Relaxed structures: NaCaCoH6

One point defect at a time was put into NaCaCoH6: Na vacancy; Ca vacancy. The perfect cell has 36 atoms. Its lattice was held, and the atoms relaxed.

NaCaCoH6 (F-43m), relaxed in r2SCAN (VASP):
{"group": "F-43m", "cell": {"a": 6.943}, "sites": [["Ca", "4b", 0, 0, 0.5], ["Co", "4c", 0.25, 0.25, 0.25], ["H", "24g", 0.0294, 0.25, 0.25], ["Na", "4a", 0, 0, 0]]}

NaCaCoH6 (F-43m), relaxed in N12 (VASP):
{"group": "F-43m", "cell": {"a": 6.873}, "sites": [["Ca", "4b", 0, 0, 0.5], ["Co", "4c", 0.25, 0.25, 0.25], ["H", "24g", 0.028, 0.25, 0.25], ["Na", "4a", 0, 0, 0]]}

A neutral Na vacancy in NaCaCoH6 (F-43m), 36-atom cell, spin-polarized, relaxed in r2SCAN (VASP):
{"group": "P-43m", "cell": {"a": 6.943}, "sites": [["Ca", "1b", 0.5, 0.5, 0.5], ["Ca", "3d", 0, 0, 0.5], ["Co", "4e", 0.2539, 0.2539, 0.2539], ["H", "12i", 0.0344, 0.2539, 0.2539], ["H", "12i", 0.2517, 0.2517, 0.4749], ["Na", "3c", 0, 0.5, 0.5]]}

A neutral Na vacancy in NaCaCoH6 (F-43m), 36-atom cell, spin-polarized, relaxed in PBEsol (VASP):
{"group": "P-43m", "cell": {"a": 6.901}, "sites": [["Ca", "1b", 0.5, 0.5, 0.5], ["Ca", "3d", 0, 0, 0.5], ["Co", "4e", 0.2538, 0.2538, 0.2538], ["H", "12i", 0.0329, 0.2504, 0.2504], ["H", "12i", 0.2507, 0.2507, 0.4767], ["Na", "3c", 0, 0.5, 0.5]]}

A neutral Na vacancy in NaCaCoH6 (F-43m), 36-atom cell, spin-polarized, relaxed in N12 (VASP):
{"group": "P-43m", "cell": {"a": 6.873}, "sites": [["Ca", "1b", 0.5, 0.5, 0.5], ["Ca", "3d", 0, 0, 0.5], ["Co", "4e", 0.2544, 0.2544, 0.2544], ["H", "12i", 0.0339, 0.2532, 0.2532], ["H", "12i", 0.2513, 0.2513, 0.4772], ["Na", "3c", 0, 0.5, 0.5]]}

A neutral Ca vacancy in NaCaCoH6 (F-43m), 36-atom cell, spin-polarized, relaxed in r2SCAN (VASP):
{"group": "P-43m", "cell": {"a": 6.943}, "sites": [["Ca", "3d", 0, 0, 0.5], ["Co", "4e", 0.2423, 0.2423, 0.2423], ["H", "12i", 0.0207, 0.2486, 0.2486], ["H", "12i", 0.2429, 0.2429, 0.4606], ["Na", "1a", 0, 0, 0], ["Na", "3c", 0, 0.5, 0.5]]}

A neutral Ca vacancy in NaCaCoH6 (F-43m), 36-atom cell, spin-polarized, relaxed in PBEsol (VASP):
{"group": "P-43m", "cell": {"a": 6.901}, "sites": [["Ca", "3d", 0, 0, 0.5], ["Co", "4e", 0.2358, 0.2358, 0.2358], ["H", "12i", 0.0138, 0.2552, 0.2552], ["H", "12i", 0.2493, 0.2493, 0.4539], ["Na", "1a", 0, 0, 0], ["Na", "3c", 0, 0.5, 0.5]]}

A neutral Ca vacancy in NaCaCoH6 (F-43m), 36-atom cell, spin-polarized, relaxed in N12 (VASP):
{"group": "P-43m", "cell": {"a": 6.873}, "sites": [["Ca", "3d", 0, 0, 0.5], ["Co", "4e", 0.2459, 0.2459, 0.2459], ["H", "12i", 0.0231, 0.2458, 0.2458], ["H", "12i", 0.2352, 0.2352, 0.4657], ["Na", "1a", 0, 0, 0], ["Na", "3c", 0, 0.5, 0.5]]}
